Relaxed structures: Fm-3m TaC(100) on I41/amd ZrSiO4(100)

4 cells of TaC(100) on 1 of ZrSiO4(100), with [01-1] along [001]; the film is strained by +4.8% and −4.9% in the plane and +0.1% along its normal. The learned potential PET-MAD placed the film on the substrate, for up to three pairs of terminations. DFT then relaxed up to 6 Å on each side of the interface, with the rest of the substrate held and the rest of the film rigid, and the same atoms of each slab alone.

The interface (24 C, 48 O, 12 Si, 24 Ta and 12 Zr atoms), relaxed in r2SCAN+rVV10:
120
Lattice="5.9897 0 0 0 6.6055 0 0 0 46.08" pbc="T T F"
O 4.749 3.301 6.938
O 5.731 6.604 6.936
O 3.387 1.187 7.982
O 1.107 2.111 7.98
Si 5.958 3.301 7.995
O 1.106 4.492 7.979
O 3.385 5.413 7.979
Si 4.524 6.603 7.996
Zr 3.065 3.301 8.157
Zr 1.425 6.603 8.156
O 4.981 3.302 9.344
O 5.503 6.604 9.343
O 2.592 3.302 10.193
O 1.899 6.604 10.194
Zr 5.971 0 11.407
O 4.055 1.22 11.414
O 0.436 2.082 11.414
Si 1.505 3.302 11.41
Zr 4.512 3.303 11.407
O 0.436 4.522 11.415
O 4.056 5.385 11.415
Si 2.987 6.604 11.41
O 1.922 0 12.629
O 2.571 3.303 12.629
O 5.565 0 13.495
O 4.917 3.303 13.495
Zr 1.497 0 14.713
Si 4.492 0 14.713
O 3.419 1.218 14.713
O 1.073 2.085 14.713
Si 0 3.303 14.713
Zr 2.995 3.303 14.713
O 1.073 4.521 14.713
O 3.419 5.387 14.713
O 5.565 0 15.931
O 4.917 3.303 15.931
O 1.922 0 16.798
O 2.571 3.303 16.798
Zr 0 0 18.016
Si 2.995 0 18.016
O 4.068 1.218 18.016
O 0.424 2.085 18.016
Si 1.497 3.303 18.016
Zr 4.492 3.303 18.016
O 0.424 4.521 18.016
O 4.068 5.387 18.016
O 1.922 0 19.234
O 2.571 3.303 19.234
O 5.565 0 20.101
O 4.917 3.303 20.101
Zr 1.503 0 21.318
Si 4.495 0 21.32
O 3.424 1.219 21.319
O 1.068 2.085 21.319
Zr 2.989 3.303 21.318
Si 5.986 3.303 21.32
O 1.069 4.521 21.319
O 3.424 5.387 21.319
O 5.577 0 22.535
O 4.904 3.303 22.535
O 1.944 0.001 23.399
O 2.548 3.303 23.399
Zr 0.039 0.001 24.601
Si 3.014 0.001 24.635
O 4.097 1.211 24.624
O 0.396 2.093 24.624
Si 1.479 3.304 24.635
Zr 4.453 3.303 24.601
O 0.395 4.514 24.624
O 4.097 5.396 24.624
O 1.926 0.001 25.823
O 2.567 3.304 25.823
C 3.758 1.643 27.926
C 0.735 1.663 27.926
C 0.735 4.946 27.926
C 3.758 4.966 27.926
Ta 2.218 0.002 27.98
Ta 2.275 3.304 27.98
Ta 5.214 0.002 28.087
Ta 5.269 3.305 28.088
C 2.245 0.002 30.161
C 5.242 0.002 30.159
Ta 0.767 1.655 30.203
Ta 3.727 1.652 30.203
C 2.249 3.305 30.161
C 5.241 3.305 30.159
Ta 0.767 4.954 30.203
Ta 3.727 4.957 30.203
Ta 2.245 0.002 32.361
Ta 5.242 0.002 32.381
C 0.748 1.654 32.428
C 3.746 1.653 32.428
Ta 2.249 3.305 32.361
Ta 5.242 3.305 32.381
C 0.748 4.955 32.428
C 3.746 4.957 32.428
C 2.247 0.002 34.634
C 5.241 0.002 34.634
Ta 0.749 1.653 34.634
Ta 3.744 1.653 34.634
C 2.247 3.305 34.634
C 5.241 3.305 34.634
Ta 0.749 4.956 34.634
Ta 3.744 4.956 34.634
Ta 2.248 0 36.805
Ta 5.242 0 36.805
Ta 2.248 3.303 36.805
Ta 5.242 3.303 36.805
C 0.751 1.653 36.88
C 3.746 1.653 36.88
C 0.751 4.956 36.88
C 3.746 4.956 36.88
Ta 0.753 1.653 38.94
Ta 3.748 1.653 38.94
Ta 0.753 4.956 38.94
Ta 3.748 4.956 38.94
C 2.251 -0.001 39.154
C 5.246 -0.001 39.154
C 2.251 3.302 39.154
C 5.246 3.302 39.154

The strained slab of Fm-3m TaC(100) alone (24 C and 24 Ta atoms), relaxed in r2SCAN+rVV10:
48
Lattice="5.9897 0 0 0 6.6055 0 0 0 25.6" pbc="T T F"
C 0.749 1.654 7.17
C 3.743 1.654 7.17
C 0.749 4.957 7.17
C 3.743 4.957 7.17
Ta 2.246 0.003 7.367
Ta 5.241 0.003 7.367
Ta 2.246 3.306 7.367
Ta 5.241 3.306 7.367
C 2.246 0.003 9.434
C 5.241 0.003 9.434
C 2.246 3.306 9.434
C 5.241 3.306 9.434
Ta 0.749 1.654 9.49
Ta 3.743 1.654 9.49
Ta 0.749 4.957 9.49
Ta 3.743 4.957 9.49
Ta 2.246 0.003 11.642
Ta 5.241 0.003 11.642
Ta 2.246 3.306 11.642
Ta 5.241 3.306 11.642
C 0.748 1.655 11.704
C 3.743 1.655 11.704
C 0.748 4.957 11.704
C 3.743 4.957 11.704
C 2.246 0.003 13.907
C 5.241 0.003 13.907
Ta 0.749 1.655 13.907
Ta 3.743 1.655 13.907
C 2.246 3.306 13.907
C 5.241 3.306 13.907
Ta 0.749 4.957 13.907
Ta 3.743 4.957 13.907
Ta 2.247 0.002 16.078
Ta 5.242 0.002 16.078
Ta 2.247 3.304 16.078
Ta 5.242 3.304 16.078
C 0.75 1.654 16.153
C 3.745 1.654 16.153
C 0.75 4.957 16.153
C 3.745 4.957 16.153
Ta 0.752 1.655 18.213
Ta 3.747 1.655 18.213
Ta 0.752 4.957 18.213
Ta 3.747 4.957 18.213
C 2.25 0.001 18.427
C 5.245 0.001 18.427
C 2.25 3.304 18.427
C 5.245 3.304 18.427
